Relaxed structures: Pm-3n Mo3Ge(100) on Pnma Sb2S3(100)

5 cells of Mo3Ge(100) on 3 of Sb2S3(100), with [02-1] along [001]; the film is strained by +4.4% and +1.7% in the plane and −1.3% along its normal. The learned potential PET-MAD placed the film on the substrate, for up to three pairs of terminations. DFT then relaxed up to 6 Å on each side of the interface, with the rest of the substrate held and the rest of the film rigid, and the same atoms of each slab alone.

The interface (25 Ge, 75 Mo, 72 S and 48 Sb atoms), relaxed in r2SCAN+rVV10:
220
Lattice="0 11.2201 0 -11.5166 0 0 0 0 48" pbc="T T F"
S -10.566 2.081 7.155
S -6.727 2.081 7.155
S -2.888 2.081 7.155
Sb -8.645 0.428 7.844
Sb -4.806 0.428 7.844
Sb -0.967 0.428 7.844
S -8.645 4.945 7.895
S -4.807 4.945 7.895
S -0.968 4.945 7.895
S -10.561 9.772 8.971
S -6.722 9.772 8.971
S -2.883 9.772 8.971
Sb -10.565 3.829 9.082
Sb -6.726 3.829 9.082
Sb -2.887 3.829 9.082
Sb -8.642 7.598 9.832
Sb -4.803 7.598 9.832
Sb -0.964 7.598 9.832
S -8.642 1.307 10.115
S -4.803 1.307 10.115
S -0.964 1.307 10.115
S -10.562 6.249 10.866
S -6.724 6.249 10.866
S -2.885 6.249 10.866
Sb -10.568 10.801 11.207
Sb -6.729 10.801 11.207
Sb -2.89 10.801 11.207
S -8.643 9.023 11.883
S -4.805 9.023 11.883
S -0.966 9.023 11.883
S -10.557 3.47 12.885
S -6.718 3.47 12.885
S -2.879 3.47 12.885
Sb -8.637 5.224 13.537
Sb -4.799 5.224 13.537
Sb -0.96 5.224 13.537
S -8.637 0.681 13.809
S -4.799 0.681 13.809
S -0.96 0.681 13.809
S -10.557 6.979 14.658
S -6.718 6.979 14.658
S -2.879 6.979 14.658
Sb -10.557 1.948 14.902
Sb -6.718 1.948 14.902
Sb -2.879 1.948 14.902
Sb -8.637 9.272 15.558
Sb -4.799 9.272 15.558
Sb -0.96 9.272 15.558
S -8.637 4.241 15.803
S -4.799 4.241 15.803
S -0.96 4.241 15.803
S -10.557 10.539 16.652
S -6.718 10.539 16.652
S -2.879 10.539 16.652
Sb -10.557 5.997 16.923
Sb -6.718 5.997 16.923
Sb -2.879 5.997 16.923
S -8.637 7.751 17.576
S -4.799 7.751 17.576
S -0.96 7.751 17.576
S -10.557 2.14 18.607
S -6.718 2.14 18.607
S -2.879 2.14 18.607
Sb -8.637 0.387 19.259
Sb -4.799 0.387 19.259
Sb -0.96 0.387 19.259
S -8.637 4.929 19.531
S -4.799 4.929 19.531
S -0.96 4.929 19.531
S -10.557 9.851 20.379
S -6.718 9.851 20.379
S -2.879 9.851 20.379
Sb -10.557 3.662 20.624
Sb -6.718 3.662 20.624
Sb -2.879 3.662 20.624
Sb -8.637 7.558 21.28
Sb -4.799 7.558 21.28
Sb -0.96 7.558 21.28
S -8.637 1.369 21.525
S -4.799 1.369 21.525
S -0.96 1.369 21.525
S -10.557 6.291 22.373
S -6.718 6.291 22.373
S -2.879 6.291 22.373
Sb -10.557 10.834 22.645
Sb -6.718 10.834 22.645
Sb -2.879 10.834 22.645
S -8.637 9.08 23.297
S -4.799 9.08 23.297
S -0.96 9.08 23.297
S -3.032 3.446 24.173
S -10.648 3.639 24.376
S -7.002 3.163 24.555
Sb -9.117 5.613 24.75
Sb -1.597 5.436 24.889
S -4.597 0.564 25.153
Sb -5.441 4.975 25.243
S -8.875 0.499 25.494
S -0.756 0.475 25.484
S -3.319 6.883 26.071
S -10.678 6.815 26.217
Sb -10.514 2.127 26.341
Sb -2.912 2.117 26.267
S -7.222 6.262 26.536
Sb -6.82 1.648 26.56
Sb -9.672 9.109 26.691
Sb -4.127 9.957 26.947
S -1.354 4.272 27.1
S -4.857 3.579 27.397
Sb -0.901 9.945 27.488
S -6.459 9.992 27.717
S -8.3 3.218 27.825
Sb -2.915 5.959 28.363
S -3.577 0.549 28.805
S -1.037 7.504 28.933
Sb -6.471 6.14 28.954
Sb -10.881 4.487 29.07
S -3.935 8.464 29.125
S -10.786 1.109 29.247
S -8.762 8.398 29.17
Mo -4.69 4.305 29.809
Mo -6.274 8.691 29.768
Mo -1.462 0.311 29.909
Mo -8.918 2.538 30.027
Mo -10.597 7.04 30.149
Ge -2.69 2.632 31.13
Ge -7.325 0.31 31.161
Mo -4.311 0.307 31.187
Mo -11.411 2.543 31.238
Ge -0.355 9.425 31.205
Mo -6.824 4.7 31.337
Ge -9.519 4.843 31.35
Mo -7.867 6.973 31.322
Mo -1.87 7.135 31.279
Mo -3.262 9.31 31.299
Mo -10.125 0.277 31.39
Mo -5.61 2.478 31.358
Mo -0.937 4.851 31.378
Ge -5.01 6.995 31.374
Mo -9.058 9.313 31.358
Mo -3.81 4.808 32.265
Mo -6.187 9.342 32.317
Mo -1.606 0.355 32.409
Mo -8.481 2.525 32.445
Mo -10.747 7.086 32.508
Mo -6.149 0.852 33.646
Mo -3.845 2.001 33.611
Mo -1.565 3.121 33.644
Mo -1.526 8.775 33.645
Ge -10.799 1.453 33.651
Ge -6.12 3.679 33.672
Mo -10.789 4.272 33.671
Mo -8.469 5.355 33.722
Ge -1.583 5.966 33.688
Mo -6.169 6.472 33.687
Mo -3.832 7.622 33.658
Ge -8.419 8.195 33.661
Mo -10.76 9.859 33.702
Ge -3.888 10.426 33.655
Mo -8.428 10.992 33.691
Mo -3.851 4.813 34.791
Mo -6.141 9.274 34.8
Mo -1.561 0.31 34.852
Mo -8.462 2.55 34.871
Mo -10.758 7.062 34.913
Mo -10.193 0.32 36.063
Ge -7.309 0.315 36.062
Mo -4.427 0.314 36.063
Mo -11.336 2.558 36.063
Mo -5.587 2.563 36.063
Ge -2.703 2.559 36.062
Ge -9.612 4.803 36.062
Mo -6.73 4.802 36.063
Mo -0.98 4.808 36.063
Ge -5.006 7.047 36.062
Mo -2.123 7.046 36.063
Mo -7.89 7.051 36.063
Mo -9.033 9.29 36.063
Mo -3.283 9.296 36.063
Ge -0.399 9.291 36.062
Mo -1.549 0.316 37.342
Mo -8.459 2.56 37.342
Mo -3.852 4.804 37.342
Mo -10.762 7.048 37.342
Mo -6.156 9.292 37.342
Mo -6.165 0.877 38.439
Ge -10.763 1.438 38.383
Mo -3.848 1.995 38.443
Mo -1.558 3.121 38.439
Ge -6.156 3.683 38.383
Mo -10.758 4.239 38.443
Mo -8.468 5.365 38.439
Ge -1.549 5.927 38.383
Mo -6.152 6.483 38.443
Mo -3.861 7.609 38.439
Ge -8.459 8.171 38.383
Mo -1.545 8.727 38.443
Mo -10.771 9.854 38.439
Ge -3.853 10.415 38.383
Mo -8.455 10.971 38.443
Mo -1.547 0.318 39.859
Mo -8.457 2.562 39.859
Mo -3.85 4.806 39.859
Mo -10.76 7.05 39.859
Mo -6.153 9.294 39.859
Mo -10.171 0.271 40.6
Mo -4.435 0.357 40.604
Mo -5.564 2.515 40.6
Mo -11.345 2.601 40.604
Mo -6.738 4.845 40.604
Mo -0.957 4.759 40.6
Mo -7.867 7.003 40.6
Mo -2.131 7.089 40.604
Mo -3.261 9.247 40.6
Mo -9.041 9.333 40.604
Ge -7.304 0.317 40.819
Ge -2.698 2.561 40.819
Ge -9.608 4.805 40.819
Ge -5.001 7.049 40.819
Ge -0.395 9.293 40.819

The strained slab of Pm-3n Mo3Ge(100) alone (25 Ge and 75 Mo atoms), relaxed in r2SCAN+rVV10:
100
Lattice="0 11.2201 0 -11.5166 0 0 0 0 24" pbc="T T F"
Mo -4.611 4.533 6.638
Mo -5.433 9.567 6.639
Mo -1.514 0.403 6.787
Mo -8.537 2.474 6.787
Mo -10.75 7.066 6.757
Ge -9.644 4.779 7.546
Ge -0.405 9.32 7.549
Ge -7.34 0.242 7.632
Ge -2.7 2.638 7.63
Ge -5.021 7.049 7.622
Mo -10.189 0.307 7.884
Mo -4.347 0.366 7.857
Mo -5.691 2.511 7.859
Mo -11.367 2.568 7.882
Mo -6.838 4.777 7.881
Mo -0.91 4.828 7.916
Mo -7.99 6.999 7.911
Mo -2.049 7.098 7.911
Mo -9.131 9.267 7.912
Mo -3.208 9.317 7.883
Mo -3.853 4.817 8.865
Mo -6.186 9.282 8.868
Mo -1.533 0.328 9.04
Mo -8.508 2.549 9.039
Mo -10.779 7.05 9.017
Mo -6.186 0.875 10.19
Ge -10.779 1.44 10.227
Mo -3.854 2.004 10.19
Mo -1.572 3.116 10.181
Ge -6.134 3.704 10.209
Mo -10.771 4.262 10.187
Mo -8.502 5.356 10.197
Ge -1.575 5.921 10.225
Mo -6.172 6.512 10.165
Mo -3.868 7.588 10.166
Ge -8.468 8.177 10.225
Mo -1.538 8.742 10.198
Mo -10.786 9.837 10.187
Ge -3.906 10.396 10.21
Mo -8.468 10.982 10.181
Mo -3.861 4.819 11.394
Mo -6.179 9.278 11.395
Mo -1.583 0.321 11.469
Mo -8.455 2.555 11.469
Mo -10.779 7.048 11.464
Mo -10.207 0.32 12.611
Ge -7.323 0.316 12.611
Mo -4.44 0.315 12.611
Mo -11.35 2.559 12.611
Mo -5.6 2.564 12.611
Ge -2.716 2.56 12.611
Ge -9.626 4.804 12.611
Mo -6.744 4.803 12.611
Mo -0.994 4.808 12.611
Ge -5.019 7.048 12.611
Mo -2.137 7.047 12.611
Mo -7.904 7.052 12.611
Mo -9.047 9.291 12.611
Mo -3.297 9.296 12.611
Ge -0.413 9.292 12.611
Mo -1.563 0.317 13.89
Mo -8.473 2.561 13.89
Mo -3.866 4.805 13.89
Mo -10.776 7.049 13.89
Mo -6.169 9.293 13.89
Ge -10.776 1.439 14.932
Ge -6.17 3.683 14.932
Ge -1.563 5.928 14.932
Ge -8.473 8.171 14.932
Ge -3.866 10.415 14.932
Mo -6.178 0.878 14.987
Mo -3.862 1.996 14.991
Mo -1.571 3.122 14.987
Mo -10.772 4.24 14.991
Mo -8.481 5.366 14.987
Mo -6.165 6.484 14.991
Mo -3.875 7.61 14.987
Mo -1.558 8.728 14.991
Mo -10.785 9.854 14.987
Mo -8.468 10.972 14.991
Mo -1.56 0.318 16.407
Mo -8.47 2.562 16.407
Mo -3.864 4.806 16.407
Mo -10.774 7.05 16.407
Mo -6.167 9.294 16.407
Mo -10.184 0.272 17.148
Mo -5.578 2.516 17.148
Mo -0.971 4.76 17.148
Mo -7.881 7.004 17.148
Mo -3.274 9.248 17.148
Mo -4.448 0.358 17.152
Mo -11.358 2.602 17.152
Mo -6.752 4.846 17.152
Mo -2.145 7.09 17.152
Mo -9.055 9.334 17.152
Ge -7.318 0.318 17.368
Ge -2.711 2.562 17.368
Ge -9.621 4.806 17.368
Ge -5.015 7.05 17.368
Ge -0.408 9.294 17.368

The interface (25 Ge, 75 Mo, 72 S and 48 Sb atoms), relaxed in r2SCAN+rVV10:
220
Lattice="0 11.2201 0 -11.5166 0 0 0 0 48" pbc="T T F"
S -10.566 2.081 6.612
S -6.727 2.081 6.612
S -2.888 2.081 6.612
Sb -8.645 0.428 7.301
Sb -4.806 0.428 7.301
Sb -0.967 0.428 7.301
S -8.645 4.945 7.353
S -4.807 4.945 7.353
S -0.968 4.945 7.353
S -10.561 9.772 8.429
S -6.722 9.772 8.429
S -2.883 9.772 8.429
Sb -10.565 3.829 8.54
Sb -6.726 3.829 8.54
Sb -2.887 3.829 8.54
Sb -8.642 7.598 9.289
Sb -4.803 7.598 9.289
Sb -0.964 7.598 9.289
S -8.642 1.307 9.572
S -4.803 1.307 9.572
S -0.964 1.307 9.572
S -10.562 6.249 10.323
S -6.724 6.249 10.323
S -2.885 6.249 10.323
Sb -10.568 10.801 10.665
Sb -6.729 10.801 10.665
Sb -2.89 10.801 10.665
S -8.643 9.023 11.34
S -4.805 9.023 11.34
S -0.966 9.023 11.34
S -10.557 3.47 12.342
S -6.718 3.47 12.342
S -2.879 3.47 12.342
Sb -8.637 5.224 12.995
Sb -4.799 5.224 12.995
Sb -0.96 5.224 12.995
S -8.637 0.681 13.266
S -4.799 0.681 13.266
S -0.96 0.681 13.266
S -10.557 6.979 14.115
S -6.718 6.979 14.115
S -2.879 6.979 14.115
Sb -10.557 1.948 14.36
Sb -6.718 1.948 14.36
Sb -2.879 1.948 14.36
Sb -8.637 9.272 15.016
Sb -4.799 9.272 15.016
Sb -0.96 9.272 15.016
S -8.637 4.241 15.26
S -4.799 4.241 15.26
S -0.96 4.241 15.26
S -10.557 10.539 16.109
S -6.718 10.539 16.109
S -2.879 10.539 16.109
Sb -10.557 5.997 16.381
Sb -6.718 5.997 16.381
Sb -2.879 5.997 16.381
S -8.637 7.751 17.033
S -4.799 7.751 17.033
S -0.96 7.751 17.033
S -10.557 2.14 18.064
S -6.718 2.14 18.064
S -2.879 2.14 18.064
Sb -8.637 0.387 18.716
Sb -4.799 0.387 18.716
Sb -0.96 0.387 18.716
S -8.637 4.929 18.988
S -4.799 4.929 18.988
S -0.96 4.929 18.988
S -10.557 9.851 19.837
S -6.718 9.851 19.837
S -2.879 9.851 19.837
Sb -10.557 3.662 20.081
Sb -6.718 3.662 20.081
Sb -2.879 3.662 20.081
Sb -8.637 7.558 20.737
Sb -4.799 7.558 20.737
Sb -0.96 7.558 20.737
S -8.637 1.369 20.982
S -4.799 1.369 20.982
S -0.96 1.369 20.982
S -10.557 6.291 21.831
S -6.718 6.291 21.831
S -2.879 6.291 21.831
Sb -10.557 10.834 22.102
Sb -6.718 10.834 22.102
Sb -2.879 10.834 22.102
S -8.637 9.08 22.755
S -4.799 9.08 22.755
S -0.96 9.08 22.755
S -7.042 3.406 23.6
S -10.627 3.392 23.81
S -2.721 3.665 23.823
Sb -8.814 4.983 24.445
S -4.735 0.775 24.568
Sb -4.856 5.918 24.619
Sb -1.156 5.463 24.709
S -1.062 0.526 24.906
S -8.874 0.382 25.028
Sb -6.578 2.115 25.625
Sb -2.904 2.051 25.676
S -2.932 6.952 25.717
Sb -10.732 1.931 25.82
S -6.513 7.486 25.804
S -10.539 7.026 26.237
S -5.03 4.05 26.342
Sb -4.934 9.126 26.653
S -8.605 4.052 26.785
S -0.942 4.117 26.887
Sb -8.766 10.199 27.147
S -6.426 10.8 27.702
Sb -10.385 5.382 27.887
Sb -3.265 4.869 28.449
Sb -0.249 9.623 28.538
S -9.546 0.91 28.734
S -4.74 7.766 28.817
Sb -6.196 4.256 29.074
S -3.446 10.833 29.404
S -1.199 6.417 29.542
S -8.134 8.439 29.483
Mo -10.872 0.031 30.706
Mo -10.768 5.543 30.682
Ge -6.267 10.757 30.717
Mo -8.449 1.113 30.844
Ge -1.608 1.763 30.767
Mo -3.909 3.379 30.774
Ge -8.621 3.854 30.806
Mo -6.211 7.939 30.789
Ge -10.827 8.441 30.757
Mo -3.957 8.962 30.784
Mo -1.601 10.195 30.797
Mo -6.288 2.236 30.899
Mo -1.69 4.449 30.877
Ge -4.037 6.198 30.948
Mo -8.547 6.593 30.859
Mo -3.943 0.599 31.576
Mo -10.895 2.813 31.708
Mo -6.322 5.097 31.738
Mo -1.698 7.332 31.682
Mo -8.473 9.543 31.656
Mo -1.034 0.539 33.141
Ge -9.709 0.565 33.09
Ge -5.091 2.832 33.137
Ge -0.451 5.076 33.122
Mo -10.243 7.272 33.129
Ge -7.404 7.333 33.136
Mo -11.405 9.535 33.111
Mo -5.644 9.533 33.128
Ge -2.799 9.588 33.126
Mo -6.829 0.543 33.184
Mo -7.96 2.778 33.176
Mo -2.232 2.772 33.182
Mo -9.13 5.03 33.179
Mo -3.327 5.018 33.17
Mo -4.513 7.318 33.219
Mo -3.943 0.59 34.243
Mo -10.852 2.794 34.205
Mo -6.254 5.059 34.243
Mo -8.553 9.55 34.245
Mo -1.636 7.319 34.252
Mo -8.543 1.116 35.518
Ge -1.629 1.679 35.519
Mo -6.234 2.239 35.518
Mo -3.937 3.36 35.518
Ge -8.539 3.922 35.519
Mo -1.627 4.483 35.518
Mo -10.846 5.604 35.518
Ge -3.932 6.167 35.519
Mo -8.537 6.727 35.518
Mo -6.24 7.848 35.518
Ge -10.842 8.411 35.519
Mo -3.93 8.971 35.518
Mo -1.633 10.092 35.518
Ge -6.236 10.655 35.519
Mo -10.84 11.215 35.518
Mo -3.933 0.557 36.69
Mo -10.843 2.801 36.69
Mo -6.237 5.045 36.69
Mo -1.63 7.29 36.69
Mo -8.54 9.534 36.69
Ge -9.688 0.558 37.905
Ge -5.082 2.802 37.905
Ge -0.475 5.046 37.905
Ge -7.385 7.29 37.905
Ge -2.778 9.534 37.905
Mo -6.793 0.533 37.972
Mo -1.07 0.58 37.975
Mo -7.98 2.824 37.975
Mo -2.186 2.777 37.972
Mo -9.096 5.021 37.972
Mo -3.373 5.068 37.975
Mo -10.283 7.312 37.975
Mo -4.49 7.266 37.972
Mo -11.4 9.51 37.972
Mo -5.676 9.556 37.975
Mo -3.933 0.559 39.156
Mo -10.843 2.803 39.156
Mo -6.236 5.047 39.156
Mo -1.629 7.291 39.156
Mo -8.539 9.535 39.156
Mo -10.86 0.007 40.259
Mo -8.52 1.123 40.257
Mo -6.253 2.251 40.259
Mo -3.913 3.367 40.257
Mo -1.646 4.495 40.259
Mo -10.823 5.611 40.257
Mo -8.556 6.739 40.259
Mo -6.216 7.855 40.257
Mo -3.95 8.983 40.259
Mo -1.61 10.099 40.257
Ge -1.628 1.687 40.689
Ge -8.538 3.931 40.689
Ge -3.932 6.175 40.689
Ge -10.842 8.419 40.689
Ge -6.235 10.663 40.689
Mo -3.905 0.504 41.404
Mo -10.814 2.748 41.404
Mo -6.208 4.992 41.404
Mo -1.601 7.236 41.404
Mo -8.511 9.48 41.404

The strained slab of Pm-3n Mo3Ge(100) alone (25 Ge and 75 Mo atoms), relaxed in r2SCAN+rVV10:
100
Lattice="0 11.2201 0 -11.5166 0 0 0 0 24" pbc="T T F"
Ge -1.614 1.604 6.575
Ge -8.524 3.848 6.575
Ge -3.918 6.092 6.575
Ge -10.827 8.336 6.575
Ge -6.221 10.58 6.575
Mo -8.482 1.038 6.844
Mo -6.259 2.171 6.844
Mo -3.876 3.282 6.844
Mo -1.653 4.415 6.844
Mo -10.785 5.526 6.844
Mo -8.562 6.659 6.844
Mo -6.179 7.77 6.844
Mo -3.956 8.903 6.844
Mo -1.572 10.014 6.844
Mo -10.866 11.147 6.844
Mo -3.917 0.481 7.607
Mo -10.826 2.725 7.607
Mo -6.22 4.969 7.607
Mo -1.613 7.213 7.607
Mo -8.523 9.457 7.607
Mo -6.792 0.473 9.043
Mo -1.04 0.492 9.042
Mo -7.95 2.736 9.042
Mo -2.185 2.717 9.042
Mo -9.095 4.961 9.043
Mo -3.344 4.98 9.042
Mo -10.254 7.224 9.042
Mo -4.489 7.205 9.043
Mo -11.398 9.449 9.043
Mo -5.647 9.468 9.042
Ge -9.674 0.481 9.079
Ge -5.068 2.725 9.079
Ge -0.461 4.97 9.079
Ge -7.371 7.214 9.079
Ge -2.764 9.458 9.079
Mo -3.915 0.481 10.139
Mo -10.825 2.725 10.138
Mo -6.219 4.969 10.139
Mo -1.612 7.213 10.139
Mo -8.522 9.457 10.138
Mo -8.526 1.042 11.435
Ge -1.612 1.605 11.436
Mo -6.217 2.165 11.435
Mo -3.92 3.286 11.435
Ge -8.522 3.849 11.436
Mo -1.61 4.409 11.435
Mo -10.829 5.53 11.435
Ge -3.915 6.093 11.436
Mo -8.52 6.654 11.435
Mo -6.223 7.774 11.435
Ge -10.825 8.337 11.436
Mo -3.913 8.898 11.435
Mo -1.616 10.018 11.435
Ge -6.219 10.581 11.436
Mo -10.823 11.142 11.435
Mo -3.916 0.484 12.607
Mo -10.826 2.728 12.607
Mo -6.22 4.972 12.607
Mo -1.613 7.216 12.607
Mo -8.523 9.46 12.607
Ge -9.671 0.485 13.822
Ge -5.065 2.729 13.822
Ge -0.458 4.973 13.822
Ge -7.368 7.217 13.822
Ge -2.762 9.461 13.822
Mo -6.776 0.46 13.889
Mo -1.053 0.506 13.892
Mo -2.17 2.704 13.889
Mo -7.963 2.75 13.892
Mo -9.08 4.948 13.889
Mo -3.356 4.994 13.892
Mo -10.266 7.238 13.892
Mo -4.473 7.192 13.889
Mo -11.383 9.436 13.889
Mo -5.659 9.482 13.892
Mo -3.916 0.485 15.073
Mo -10.826 2.729 15.073
Mo -6.219 4.973 15.073
Mo -1.612 7.217 15.073
Mo -8.522 9.461 15.073
Mo -8.503 1.05 16.174
Mo -6.236 2.178 16.176
Mo -3.896 3.294 16.174
Mo -1.629 4.422 16.176
Mo -10.806 5.538 16.174
Mo -8.539 6.666 16.176
Mo -6.199 7.782 16.174
Mo -3.933 8.91 16.176
Mo -1.593 10.026 16.174
Mo -10.843 11.154 16.176
Ge -1.611 1.613 16.606
Ge -8.521 3.857 16.606
Ge -3.915 6.101 16.606
Ge -10.825 8.345 16.606
Ge -6.218 10.589 16.606
Mo -3.888 0.431 17.321
Mo -10.797 2.675 17.321
Mo -6.191 4.919 17.321
Mo -1.584 7.163 17.321
Mo -8.494 9.407 17.321
